Relaxed structures: Ag(001) on TiC(001) (rock salt structure)

The metal film is strained to fit the substrate, and the learned potential PET-MAD placed it. DFT then relaxed the substrate's upper half and the film's two nearest planes, with the rest of the film rigid.

The substrate's slab alone (32 C and 32 Ti atoms), relaxed in r2SCAN+rVV10:
64
Lattice="6.1106 6.1106 0 -6.1106 6.1106 0 0 0 26.1587" pbc="T T F"
C -1.527 1.527 5.5
C -4.583 4.582 5.5
C -1.527 4.582 5.5
C 1.528 4.582 5.5
C -4.583 7.637 5.5
C -1.527 7.637 5.5
C 1.528 7.637 5.5
C -1.527 10.693 5.5
Ti 0 0 5.599
Ti -3.055 3.055 5.599
Ti 0 3.055 5.599
Ti 3.056 3.055 5.599
Ti -3.055 6.11 5.599
Ti 0 6.11 5.599
Ti 3.056 6.11 5.599
Ti 0 9.166 5.599
C 0 0 7.687
Ti -1.528 1.528 7.687
Ti 1.528 1.528 7.687
C -3.055 3.055 7.687
C 0 3.055 7.687
C 3.055 3.055 7.687
Ti -4.583 4.583 7.687
Ti -1.528 4.583 7.687
Ti 1.528 4.583 7.687
Ti 4.583 4.583 7.687
C -3.055 6.111 7.687
C 0 6.111 7.687
C 3.055 6.111 7.687
Ti -1.528 7.638 7.687
Ti 1.528 7.638 7.687
C 0 9.166 7.687
Ti 0 0 9.827
C -1.528 1.528 9.841
C 1.528 1.528 9.841
Ti -3.055 3.055 9.827
Ti 0 3.055 9.827
Ti 3.055 3.055 9.827
C -4.583 4.583 9.841
C -1.528 4.583 9.841
C 1.528 4.583 9.841
C 4.583 4.583 9.841
Ti -3.055 6.111 9.827
Ti 0 6.111 9.827
Ti 3.055 6.111 9.827
C -1.528 7.638 9.841
C 1.528 7.638 9.841
Ti 0 9.166 9.827
Ti -1.528 1.528 11.924
Ti 1.528 1.528 11.924
Ti -4.583 4.583 11.924
Ti -1.528 4.583 11.924
Ti 1.528 4.583 11.924
Ti 4.583 4.583 11.924
Ti -1.528 7.639 11.924
Ti 1.528 7.638 11.924
C 0 0.001 12.026
C -3.056 3.056 12.026
C 0 3.056 12.026
C 3.055 3.056 12.026
C -3.056 6.111 12.026
C 0 6.111 12.026
C 3.055 6.111 12.026
C 0 9.167 12.026

The strained film alone (36 Ag atoms), relaxed in r2SCAN+rVV10:
36
Lattice="6.1106 6.1106 0 -6.1106 6.1106 0 0 0 26.1587" pbc="T T F"
Ag -0.209 2.508 14.29
Ag -2.245 4.544 14.29
Ag 1.828 4.544 14.29
Ag -4.282 6.581 14.29
Ag -0.209 6.581 14.29
Ag 3.865 6.581 14.29
Ag -2.245 8.618 14.29
Ag 1.828 8.618 14.29
Ag -0.209 10.655 14.29
Ag -0.208 0.471 16.305
Ag -2.245 2.508 16.305
Ag 1.829 2.508 16.305
Ag -4.282 4.545 16.305
Ag -0.208 4.545 16.305
Ag 3.866 4.545 16.305
Ag -2.245 6.582 16.305
Ag 1.829 6.582 16.305
Ag -0.208 8.619 16.305
Ag -0.207 2.51 18.354
Ag -2.243 4.546 18.354
Ag 1.83 4.546 18.354
Ag -4.28 6.583 18.354
Ag -0.207 6.583 18.354
Ag 3.867 6.583 18.354
Ag -2.243 8.62 18.354
Ag 1.83 8.62 18.354
Ag -0.207 10.657 18.354
Ag -0.207 0.473 20.392
Ag -2.243 2.51 20.392
Ag 1.83 2.51 20.392
Ag -4.28 4.546 20.392
Ag -0.207 4.546 20.392
Ag 3.867 4.546 20.392
Ag -2.243 6.583 20.392
Ag 1.83 6.583 20.392
Ag -0.207 8.62 20.392
